Relaxed structures from a DFT study of AlMeCl2 adsorbed on α-cristobalite SiO2(101) with 2.4 OSiMe3 and 2.4 OH per nm²

They can include metastable forms and reference structures, such as a clean host or a free molecule. Learned potentials proposed many of the starting structures, and made any amorphous part.

A slab (AlC13Cl2H51O64Si36), relaxed in r2SCAN+rVV10 with the first 40 atoms held:
167
Lattice="12.8567 0 0 -2.0524 12.6918 0 0 0 33" pbc="T T F"
H 7.08 2.814 5
H 3.353 5.987 5
H -0.375 9.16 5
H 8.755 12.333 5
H 1.73 0.184 5.474
H 10.859 3.357 5.474
H 7.132 6.53 5.474
H 3.405 9.703 5.474
O 5.86 1.102 6.332
O 2.133 4.275 6.332
O 11.262 7.448 6.332
O 7.535 10.621 6.332
Si 6.589 2.542 6.355
Si 2.862 5.715 6.355
Si -0.866 8.888 6.355
Si 8.264 12.061 6.355
Si 2.254 0.294 6.843
O 9.267 0.518 6.773
Si 11.383 3.467 6.843
O 5.539 3.691 6.773
Si 7.656 6.64 6.843
O 1.812 6.864 6.773
Si 3.929 9.813 6.843
O 10.941 10.037 6.773
O 0 2.816 6.898
O 9.129 5.989 6.898
O 5.402 9.162 6.898
O 1.675 12.335 6.898
Si 5.232 0.017 7.345
O 2.383 1.84 7.29
Si 1.505 3.19 7.345
O 11.512 5.013 7.29
Si 10.634 6.363 7.345
O 7.785 8.186 7.29
Si 6.907 9.536 7.345
O 4.058 11.358 7.29
O 7.806 2.577 7.414
O 4.078 5.75 7.414
O 0.351 8.923 7.414
O 9.48 12.096 7.414
Si 9.104 1.722 7.835
Si 5.378 4.893 7.841
Si 1.648 8.068 7.835
Si 10.777 11.234 7.848
O 10.414 2.668 7.865
O 6.683 5.845 7.863
O 2.956 9.015 7.864
O -0.778 12.195 7.868
O 10.684 6.992 8.831
O 6.959 10.158 8.842
O 5.259 0.615 8.852
O 1.504 3.788 8.867
O 8.895 1.122 9.312
O 5.191 4.284 9.319
O 1.427 7.456 9.304
O 10.583 10.629 9.332
O 9.778 4.965 10.219
O 5.977 8.149 10.185
O 2.184 11.339 10.242
O 0.599 1.831 10.34
Si 10.345 6.476 10.323
Si 6.586 9.64 10.328
Si 4.887 0.121 10.351
Si 1.22 3.333 10.392
O 3.703 6.914 10.535
O 11.132 0.597 10.617
O 7.462 3.801 10.616
Si 2.203 7.472 10.716
O -0.069 10.063 10.71
Si 9.602 1.121 10.757
Si 5.936 4.3 10.753
Si -1.59 10.58 10.797
O 3.8 1.118 11.011
O 9.208 7.411 10.977
O 5.467 10.597 10.993
Si 12.601 0.796 11.212
Si 8.932 4.035 11.245
O 0.114 4.246 11.158
O 11.678 6.536 11.226
Si 5.151 7.193 11.198
O 6.198 0.138 11.287
O 2.555 3.379 11.287
O 2.247 8.963 11.335
O 7.873 9.648 11.289
Si 1.419 10.355 11.281
O 9.677 2.606 11.392
O 5.934 5.793 11.38
O -1.557 12.095 11.412
O 8.781 0.135 11.705
O 5.152 3.288 11.721
O 1.419 6.48 11.706
O 10.437 9.603 11.757
Si 3.766 2.476 11.888
Si 0.022 5.699 11.901
Si 9.07 8.749 11.894
Si 5.377 11.959 11.87
O 8.909 4.67 12.732
O 5.028 7.844 12.675
O 12.496 1.462 12.77
H 12.332 2.418 12.802
H 4.733 8.757 12.758
O 1.429 10.96 12.773
H 8.571 5.562 12.855
H 0.705 11.485 13.137
H -0.073 8.585 13.194
O 3.554 2.159 13.446
O 8.793 8.271 13.388
O 5.174 11.581 13.413
H 6.415 1.907 13.541
O -0.208 5.527 13.482
H 4.151 5.24 13.739
Cl 8.837 11.69 13.792
H 8.133 1.713 13.897
H 11.196 8.271 13.886
H 2.412 7.21 14.132
C -0.596 8.289 14.107
C 7.125 1.578 14.303
H 5.56 4.315 14.261
Al 12.203 0.549 14.432
H 1.196 3.914 14.378
C 4.544 4.607 14.539
Si 0.061 6.659 14.701
H 6.525 9.839 14.682
H 2.36 12.433 14.746
Si 3.512 3.084 14.837
H 7.323 5.855 14.766
H 5.844 8.212 14.826
H -0.42 9.079 14.842
Si 4.85 12.479 14.79
Cl -0.779 12.394 14.875
C 1.875 6.909 15.034
Si 8.295 8.123 14.969
H 9.049 5.727 15.123
H 7.04 2.252 15.158
H 11.578 2.922 15.207
C 1.725 3.421 15.194
C 6.62 8.882 15.196
H 3.065 10.873 15.152
C 8.145 6.301 15.333
C 3.151 11.95 15.32
H 1.245 2.463 15.401
H 4.607 5.224 15.439
H 2.377 6.039 15.451
C 11.429 1.905 15.586
H 10.35 1.751 15.674
H 1.973 7.727 15.755
H 9.83 9.904 15.759
H 7.081 12.081 15.845
H 1.609 4.033 16.09
H 10.979 5.916 16.064
C 9.538 8.912 16.107
C -0.801 6.008 16.214
H 10.442 8.313 16.216
C 6.042 12.117 16.174
H 5.191 1.888 16.276
C 4.145 2.179 16.329
H 6.445 9.052 16.261
H 7.907 6.165 16.392
H 2.977 12.142 16.379
H 3.546 1.291 16.534
H -0.422 5.023 16.488
H 11.846 1.885 16.596
H 5.809 11.181 16.682
H 8.001 0.23 16.91
H -0.638 6.677 17.063
H 9.091 9.02 17.099
H 4.032 2.859 17.18

A slab (AlC13Cl2H51O64Si36), relaxed in r2SCAN+rVV10 with the first 40 atoms held:
167
Lattice="12.8567 0 0 -2.0524 12.6918 0 0 0 33" pbc="T T F"
H 7.08 2.814 5
H 3.353 5.987 5
H -0.375 9.16 5
H 8.755 12.333 5
H 1.73 0.184 5.474
H 10.859 3.357 5.474
H 7.132 6.53 5.474
H 3.405 9.703 5.474
O 5.86 1.102 6.332
O 2.133 4.275 6.332
O 11.262 7.448 6.332
O 7.535 10.621 6.332
Si 6.589 2.542 6.355
Si 2.862 5.715 6.355
Si -0.866 8.888 6.355
Si 8.264 12.061 6.355
Si 2.254 0.294 6.843
O 9.267 0.518 6.773
Si 11.383 3.467 6.843
O 5.539 3.691 6.773
Si 7.656 6.64 6.843
O 1.812 6.864 6.773
Si 3.929 9.813 6.843
O 10.941 10.037 6.773
O 0 2.816 6.898
O 9.129 5.989 6.898
O 5.402 9.162 6.898
O 1.675 12.335 6.898
Si 5.232 0.017 7.345
O 2.383 1.84 7.29
Si 1.505 3.19 7.345
O 11.512 5.013 7.29
Si 10.634 6.363 7.345
O 7.785 8.186 7.29
Si 6.907 9.536 7.345
O 4.058 11.358 7.29
O 7.806 2.577 7.414
O 4.078 5.75 7.414
O 0.351 8.923 7.414
O 9.48 12.096 7.414
Si 9.104 1.723 7.835
Si 5.379 4.894 7.841
Si 1.648 8.067 7.836
Si 10.777 11.234 7.848
O 10.414 2.668 7.865
O 6.683 5.845 7.863
O 2.955 9.015 7.864
O -0.779 12.196 7.868
O 10.682 6.994 8.831
O 6.953 10.16 8.841
O 5.254 0.617 8.85
O 1.505 3.788 8.866
O 8.898 1.123 9.312
O 5.194 4.285 9.319
O 1.429 7.454 9.306
O 10.584 10.629 9.333
O 9.786 4.964 10.221
O 5.977 8.151 10.188
O 2.187 11.341 10.247
O 0.607 1.831 10.349
Si 10.349 6.477 10.323
Si 6.585 9.642 10.329
Si 4.889 0.125 10.351
Si 1.225 3.335 10.393
O 3.704 6.911 10.537
O 11.139 0.601 10.616
O 7.468 3.805 10.613
Si 2.205 7.472 10.718
O -0.066 10.064 10.71
Si 9.608 1.122 10.756
Si 5.941 4.301 10.751
Si -1.587 10.579 10.797
O 3.804 1.119 11.018
O 9.211 7.408 10.982
O 5.47 10.596 11.004
Si 12.605 0.796 11.216
Si 8.937 4.036 11.246
O 0.12 4.249 11.157
O 11.685 6.542 11.221
Si 5.153 7.193 11.2
O 6.207 0.145 11.276
O 2.564 3.385 11.283
O 2.252 8.965 11.332
O 7.88 9.651 11.28
Si 1.422 10.355 11.283
O 9.679 2.606 11.394
O 5.938 5.794 11.379
O -1.555 12.093 11.414
O 8.79 0.132 11.703
O 5.16 3.286 11.719
O 1.421 6.485 11.715
O 10.441 9.6 11.756
Si 3.771 2.481 11.888
Si 0.025 5.701 11.901
Si 9.071 8.75 11.893
Si 5.381 11.965 11.871
O 8.914 4.671 12.733
O 5.03 7.843 12.677
O 12.497 1.456 12.777
H 12.332 2.412 12.812
H 4.735 8.757 12.756
O 1.43 10.952 12.778
H 8.572 5.562 12.856
H 0.709 11.48 13.143
H -0.075 8.583 13.223
O 3.555 2.172 13.447
O 8.784 8.279 13.388
O 5.168 11.605 13.416
H 6.437 1.943 13.509
O -0.217 5.522 13.478
H 4.058 5.267 13.683
Cl 8.84 11.681 13.798
H 8.152 1.735 13.878
H 11.178 8.267 13.878
C -0.619 8.279 14.122
H 5.5 4.391 14.201
H 2.386 7.187 14.2
C 7.14 1.614 14.278
Al 12.206 0.54 14.439
H 1.158 3.888 14.379
C 4.481 4.662 14.489
H 7.237 5.898 14.712
Si 0.022 6.643 14.714
H 6.531 9.891 14.658
H 2.352 12.511 14.725
Si 3.496 3.117 14.825
H 5.812 8.283 14.83
Si 4.843 12.522 14.78
H -0.457 9.061 14.868
Cl -0.774 12.385 14.882
Si 8.261 8.133 14.961
H 7.055 2.298 15.125
H 8.947 5.715 15.122
C 1.827 6.893 15.092
H 3.033 10.942 15.139
H 11.556 2.907 15.208
C 1.702 3.403 15.19
C 6.607 8.939 15.184
C 8.054 6.314 15.308
C 3.134 12.018 15.303
H 1.251 2.43 15.388
H 4.542 5.298 15.375
H 2.316 6.025 15.528
C 11.431 1.891 15.597
H 10.357 1.72 15.705
H 1.907 7.716 15.809
H 9.812 9.879 15.796
H 7.062 12.104 15.853
H 10.911 5.865 16.011
H 1.569 4.003 16.091
C 9.513 8.88 16.118
C -0.875 5.969 16.195
H 10.412 8.272 16.209
H 6.444 9.128 16.247
C 6.022 12.158 16.175
H 5.218 1.975 16.258
C 4.17 2.258 16.327
H 7.779 6.178 16.358
H 2.959 12.216 16.361
H -0.492 4.984 16.468
H 3.584 1.37 16.569
H 11.866 1.885 16.6
H 5.773 11.232 16.692
H 7.988 0.281 16.902
H -0.746 6.628 17.058
H 9.068 8.965 17.113
H 4.069 2.959 17.162

A slab (AlC13Cl2H51O64Si36), relaxed in r2SCAN+rVV10 with the first 40 atoms held:
167
Lattice="12.8567 0 0 -2.0524 12.6918 0 0 0 33" pbc="T T F"
H 7.08 2.814 5
H 3.353 5.987 5
H -0.375 9.16 5
H 8.755 12.333 5
H 1.73 0.184 5.474
H 10.859 3.357 5.474
H 7.132 6.53 5.474
H 3.405 9.703 5.474
O 5.86 1.102 6.332
O 2.133 4.275 6.332
O 11.262 7.448 6.332
O 7.535 10.621 6.332
Si 6.589 2.542 6.355
Si 2.862 5.715 6.355
Si -0.866 8.888 6.355
Si 8.264 12.061 6.355
Si 2.254 0.294 6.843
O 9.267 0.518 6.773
Si 11.383 3.467 6.843
O 5.539 3.691 6.773
Si 7.656 6.64 6.843
O 1.812 6.864 6.773
Si 3.929 9.813 6.843
O 10.941 10.037 6.773
O 0 2.816 6.898
O 9.129 5.989 6.898
O 5.402 9.162 6.898
O 1.675 12.335 6.898
Si 5.232 0.017 7.345
O 2.383 1.84 7.29
Si 1.505 3.19 7.345
O 11.512 5.013 7.29
Si 10.634 6.363 7.345
O 7.785 8.186 7.29
Si 6.907 9.536 7.345
O 4.058 11.358 7.29
O 7.806 2.577 7.414
O 4.078 5.75 7.414
O 0.351 8.923 7.414
O 9.48 12.096 7.414
Si 9.104 1.723 7.836
Si 5.379 4.894 7.841
Si 1.648 8.067 7.836
Si 10.777 11.234 7.849
O 10.414 2.668 7.865
O 6.683 5.845 7.863
O 2.955 9.015 7.864
O -0.779 12.196 7.868
O 5.255 0.619 8.849
O 10.682 6.997 8.829
O 6.951 10.159 8.842
O 1.502 3.784 8.867
O 8.895 1.124 9.313
O 5.193 4.286 9.319
O 1.426 7.453 9.306
O 10.582 10.629 9.333
O 9.771 4.973 10.216
O 5.953 8.161 10.188
O 2.167 11.352 10.241
Si 4.875 0.132 10.348
Si 10.335 6.486 10.32
Si 6.57 9.648 10.329
O 0.588 1.842 10.363
Si 1.212 3.343 10.396
O 11.126 0.594 10.627
O 7.46 3.802 10.625
O 3.692 6.902 10.55
Si 2.197 7.477 10.721
O -0.076 10.059 10.72
Si 9.599 1.126 10.759
Si 5.935 4.306 10.754
Si -1.597 10.58 10.8
O 3.789 1.134 11.001
O 9.192 7.42 10.966
O 5.458 10.612 10.995
O 0.108 4.271 11.145
Si 12.593 0.797 11.225
Si 8.933 4.041 11.246
O 11.662 6.554 11.23
Si 5.142 7.195 11.203
O 6.185 0.151 11.284
O 2.546 3.395 11.293
O 2.255 8.976 11.322
O 7.858 9.654 11.29
Si 1.415 10.36 11.281
O 9.681 2.614 11.39
O 5.936 5.8 11.377
O -1.561 12.095 11.415
O 8.769 0.15 11.71
O 5.145 3.297 11.721
O 1.399 6.509 11.725
O 10.423 9.606 11.757
Si 3.758 2.487 11.884
Si 0.008 5.715 11.901
Si 9.055 8.753 11.89
Si 5.364 11.974 11.871
O 8.918 4.678 12.733
O 5.022 7.844 12.682
O 12.481 1.444 12.791
H 12.313 2.399 12.836
H 4.723 8.755 12.764
O 1.429 10.958 12.775
H 8.571 5.567 12.858
H 0.701 11.469 13.15
H -0.068 8.586 13.24
O 3.548 2.163 13.441
O 8.776 8.268 13.383
O 5.152 11.606 13.415
H 6.434 1.944 13.507
O -0.234 5.524 13.477
H 4.031 5.264 13.681
Cl 8.812 11.669 13.8
H 8.143 1.739 13.905
H 11.175 8.275 13.871
C -0.625 8.281 14.129
H 5.47 4.39 14.207
H 2.377 7.154 14.234
C 7.124 1.614 14.287
H 1.135 3.875 14.332
Al 12.188 0.515 14.446
C 4.449 4.66 14.489
H 6.519 9.887 14.643
H 7.208 5.899 14.692
Si -0.001 6.637 14.72
H 2.331 12.523 14.715
Si 3.467 3.111 14.816
H 5.796 8.284 14.836
Si 4.821 12.52 14.781
H -0.469 9.058 14.882
Cl -0.796 12.349 14.879
Si 8.245 8.125 14.954
H 7.022 2.295 15.135
C 1.665 3.381 15.147
H 8.911 5.699 15.123
C 1.802 6.873 15.119
H 3.001 10.949 15.131
H 11.486 2.87 15.205
C 6.596 8.941 15.177
H 1.222 2.399 15.318
C 8.022 6.307 15.298
C 3.107 12.025 15.296
H 4.504 5.295 15.376
C 11.424 1.86 15.621
H 2.276 6.003 15.568
H 10.365 1.65 15.794
H 1.88 7.699 15.832
H 9.79 9.867 15.801
H 7.031 12.08 15.863
H 10.872 5.868 15.997
H 1.502 3.963 16.056
C 9.498 8.864 16.115
C -0.915 5.96 16.189
H 10.4 8.26 16.199
H 6.442 9.141 16.24
C 5.99 12.146 16.181
H 5.176 1.982 16.273
C 4.126 2.257 16.328
H 7.733 6.173 16.344
H 2.931 12.224 16.353
H -0.543 4.968 16.455
H 3.543 1.366 16.562
H 11.916 1.893 16.597
H 5.727 11.223 16.696
H 7.962 0.27 16.907
H -0.786 6.609 17.059
H 9.054 8.938 17.112
H 4.008 2.958 17.161

A slab (AlC13Cl2H51O64Si36), relaxed in r2SCAN+rVV10 with the first 40 atoms held:
167
Lattice="12.8567 0 0 -2.0524 12.6918 0 0 0 33" pbc="T T F"
H 7.08 2.814 5
H 3.353 5.987 5
H -0.375 9.16 5
H 8.755 12.333 5
H 1.73 0.184 5.474
H 10.859 3.357 5.474
H 7.132 6.53 5.474
H 3.405 9.703 5.474
O 5.86 1.102 6.332
O 2.133 4.275 6.332
O 11.262 7.448 6.332
O 7.535 10.621 6.332
Si 6.589 2.542 6.355
Si 2.862 5.715 6.355
Si -0.866 8.888 6.355
Si 8.264 12.061 6.355
Si 2.254 0.294 6.843
O 9.267 0.518 6.773
Si 11.383 3.467 6.843
O 5.539 3.691 6.773
Si 7.656 6.64 6.843
O 1.812 6.864 6.773
Si 3.929 9.813 6.843
O 10.941 10.037 6.773
O 0 2.816 6.898
O 9.129 5.989 6.898
O 5.402 9.162 6.898
O 1.675 12.335 6.898
Si 5.232 0.017 7.345
O 2.383 1.84 7.29
Si 1.505 3.19 7.345
O 11.512 5.013 7.29
Si 10.634 6.363 7.345
O 7.785 8.186 7.29
Si 6.907 9.536 7.345
O 4.058 11.358 7.29
O 7.806 2.577 7.414
O 4.078 5.75 7.414
O 0.351 8.923 7.414
O 9.48 12.096 7.414
Si 9.103 1.721 7.836
Si 5.375 4.888 7.849
Si 1.65 8.069 7.835
Si 10.781 11.24 7.841
O 10.41 2.669 7.864
O 6.676 5.85 7.868
O 2.959 9.014 7.865
O -0.772 12.191 7.863
O 5.281 0.648 8.83
O 1.55 3.814 8.841
O 10.656 6.964 8.85
O 6.906 10.133 8.866
O 8.883 1.107 9.306
O 5.182 4.282 9.333
O 1.442 7.47 9.312
O 10.595 10.631 9.319
O 0.567 1.808 10.187
O 9.636 4.998 10.246
O 2.327 11.312 10.219
Si 4.943 0.133 10.322
Si 1.178 3.297 10.329
Si 10.288 6.473 10.351
O 6.006 8.179 10.351
Si 6.624 9.682 10.394
O 11.155 0.561 10.541
O 3.681 6.946 10.616
O 0.011 10.148 10.616
Si 9.658 1.126 10.719
O 7.386 3.716 10.713
Si 5.864 4.233 10.798
Si 2.151 7.469 10.756
Si -1.515 10.648 10.752
O 3.803 1.065 10.977
O 0.064 4.254 11.002
O 9.202 7.468 11.015
O 6.276 0.198 11.224
Si 12.604 0.846 11.2
Si 5.148 7.142 11.217
Si 1.481 10.383 11.245
O 5.518 10.6 11.153
O 9.708 2.621 11.329
O 2.471 3.305 11.282
Si 8.875 4.009 11.283
O 11.604 6.493 11.278
O 7.961 9.733 11.286
O 5.897 5.747 11.414
O 2.225 8.954 11.393
O -1.516 12.141 11.378
O 8.869 0.144 11.717
O 1.331 6.482 11.704
O 10.558 9.635 11.719
O 5.033 3.255 11.756
Si 3.664 2.404 11.891
Si -0.025 5.621 11.87
Si 9.17 8.828 11.888
Si 5.422 12.049 11.9
O 12.483 1.496 12.678
O 1.459 11.019 12.732
H 12.185 2.408 12.759
O 8.884 4.606 12.778
O 5.038 7.799 12.778
H 4.868 8.754 12.816
H 1.113 11.909 12.854
H 8.163 5.131 13.146
H 7.377 2.235 13.226
O 3.379 1.928 13.385
O -0.237 5.259 13.415
O 8.955 8.516 13.446
H -1.011 8.291 13.508
O 5.181 11.865 13.478
H 9.458 11.614 13.683
Cl 3.43 5.331 13.798
H 5.771 1.918 13.876
H 0.701 8.082 13.886
C 6.83 1.93 14.123
H 9.836 0.831 14.208
H 10.896 10.735 14.204
C -0.313 7.961 14.28
Al 4.746 6.879 14.438
H 6.555 10.232 14.368
C 9.878 11.007 14.489
Si 7.469 0.293 14.715
H 1.123 3.541 14.652
H 9.805 6.171 14.722
H -0.227 12.241 14.703
H 0.403 1.934 14.833
Si -0.561 6.176 14.78
Si 8.892 9.462 14.823
H 6.99 2.711 14.871
Cl 6.673 6.03 14.877
Si 2.853 1.783 14.958
C 9.273 0.542 15.098
H 10.481 4.601 15.137
H -0.403 8.643 15.128
H 1.481 12.054 15.121
C 1.2 2.591 15.181
H 4.078 9.243 15.2
C 7.095 9.745 15.18
C 10.585 5.677 15.301
C 0.589 12.655 15.302
H 6.646 8.769 15.372
H 9.938 11.642 15.376
H 7.707 12.367 15.54
C 3.973 8.229 15.599
H 2.902 8.046 15.727
H 9.352 1.368 15.812
H 4.403 3.526 15.796
H 1.655 5.749 15.854
H 3.445 12.208 16.006
C 4.105 2.527 16.116
H 6.955 10.341 16.083
H 5.004 1.919 16.207
H 1.041 2.784 16.245
C 0.615 5.809 16.176
C 4.515 12.309 16.193
H 10.611 8.325 16.262
C 9.562 8.604 16.327
H 10.409 5.875 16.359
H 0.309 12.519 16.352
H 4.895 11.322 16.463
H 8.978 7.714 16.566
H 4.425 8.237 16.594
H 0.361 4.884 16.693
H 0.533 6.624 16.902
H 6.695 0.273 17.058
H 3.659 2.611 17.111
H 9.455 9.304 17.162

A slab (C12H48O64Si36), relaxed in r2SCAN+rVV10 with the first 40 atoms held:
160
Lattice="12.8567 0 0 -2.0524 12.6918 0 0 0 29" pbc="T T F"
H 7.08 2.814 5
H 3.353 5.987 5
H -0.375 9.16 5
H 8.755 12.333 5
H 1.73 0.184 5.474
H 10.859 3.357 5.474
H 7.132 6.53 5.474
H 3.405 9.703 5.474
O 5.86 1.102 6.332
O 2.133 4.275 6.332
O 11.262 7.448 6.332
O 7.535 10.621 6.332
Si 6.589 2.542 6.355
Si 2.862 5.715 6.355
Si -0.866 8.888 6.355
Si 8.264 12.061 6.355
Si 2.254 0.294 6.843
O 9.267 0.518 6.773
Si 11.383 3.467 6.843
O 5.539 3.691 6.773
Si 7.656 6.64 6.843
O 1.812 6.864 6.773
Si 3.929 9.813 6.843
O 10.941 10.037 6.773
O 0 2.816 6.898
O 9.129 5.989 6.898
O 5.402 9.162 6.898
O 1.675 12.335 6.898
Si 5.232 0.017 7.345
O 2.383 1.84 7.29
Si 1.505 3.19 7.345
O 11.512 5.013 7.29
Si 10.634 6.363 7.345
O 7.785 8.186 7.29
Si 6.907 9.536 7.345
O 4.058 11.358 7.29
O 7.806 2.577 7.414
O 4.078 5.75 7.414
O 0.351 8.923 7.414
O 9.48 12.096 7.414
Si 9.103 1.723 7.839
Si 1.649 8.068 7.835
Si 10.779 11.238 7.846
O 10.412 2.67 7.866
Si 5.376 4.889 7.854
O 6.681 5.844 7.865
O 2.956 9.017 7.866
O -0.773 12.19 7.866
O 5.276 0.655 8.828
O 1.536 3.805 8.846
O 10.683 6.981 8.836
O 6.92 10.148 8.851
O 8.885 1.139 9.323
O 5.186 4.294 9.344
O 1.429 7.47 9.311
O 10.583 10.641 9.333
O 9.581 5.057 10.233
O 2.164 11.411 10.22
Si 4.854 0.203 10.317
O 0.485 1.874 10.26
Si 1.113 3.361 10.341
Si 10.245 6.529 10.321
O 5.895 8.232 10.303
Si 6.529 9.716 10.361
O 11.094 0.591 10.662
O 3.644 6.924 10.653
O -0.075 10.115 10.724
Si 9.597 1.179 10.769
O 7.349 3.751 10.784
Si 5.839 4.322 10.826
Si 2.146 7.507 10.752
Si -1.588 10.667 10.796
O 3.742 1.216 10.901
O 0.001 4.37 10.943
O 9.137 7.554 10.889
O 5.43 10.72 11
O 6.141 0.253 11.284
Si 12.562 0.878 11.271
O 2.377 3.41 11.339
Si 8.849 4.076 11.299
O 11.518 6.574 11.309
Si 5.099 7.227 11.294
O 2.23 9.015 11.336
O 7.826 9.775 11.319
Si 1.422 10.412 11.259
O 9.667 2.682 11.372
O 5.905 5.834 11.405
O -1.542 12.175 11.39
O 1.276 6.583 11.736
O 8.745 0.245 11.758
O 4.951 3.4 11.807
Si -0.081 5.712 11.848
Si 9.047 8.854 11.847
O 10.411 9.721 11.777
Si 3.605 2.506 11.875
Si 5.325 12.084 11.869
O 12.499 1.485 12.775
O 8.888 4.715 12.79
O 4.998 7.828 12.798
O 1.453 11.023 12.76
H 12.119 2.36 12.899
H 8.534 5.601 12.917
H 4.616 8.704 12.913
H 1.015 11.864 12.919
O 3.335 1.99 13.365
H 7.488 2.166 13.405
O -0.258 5.342 13.401
O 8.801 8.347 13.352
O 5.101 11.772 13.43
H 0.221 8.477 13.628
H 5.802 1.891 13.84
H 11.388 8.08 13.943
H 9.298 11.322 14.136
C 6.826 1.825 14.205
H 1.008 3.532 14.35
H 2.442 6.661 14.281
C -0.461 8.031 14.358
H 6.351 9.993 14.395
H 9.746 0.489 14.486
H -0.539 12.39 14.469
Si 7.314 0.112 14.739
H 10.67 10.349 14.662
Si 0.049 6.282 14.751
Si 2.72 1.806 14.893
Si 8.603 9.04 14.856
C 9.629 10.596 14.882
H 6.936 2.535 15.028
H 0.286 2.13 15.134
C 1.157 2.786 15.13
C 1.872 6.293 15.138
H 6.26 8.36 15.054
C 6.788 9.314 15.128
H 1.086 12.011 15.077
C 2.301 0.012 15.162
C 9.083 0.203 15.306
H -0.428 8.662 15.251
H 2.265 5.313 15.409
H 7.394 11.959 15.727
H 10.851 5.44 15.815
H 3.14 12.053 15.774
H 4.291 3.435 15.884
H 9.6 11.089 15.856
H 8.745 6.852 15.998
H 2.065 6.971 15.974
H 9.169 0.973 16.079
H 4.89 1.795 16.129
C 3.991 2.409 16.112
H 1.195 3.307 16.089
C 11.896 5.528 16.119
H 10.279 7.717 16.131
C 9.197 7.836 16.139
H 6.605 9.724 16.124
C 4.188 12.081 16.074
H -0.166 12.594 16.169
H 4.499 11.055 16.283
H -0.602 4.527 16.358
H -0.923 6.128 17.031
H 4.26 12.65 17.004
H 3.562 2.404 17.117
H 8.908 8.189 17.133
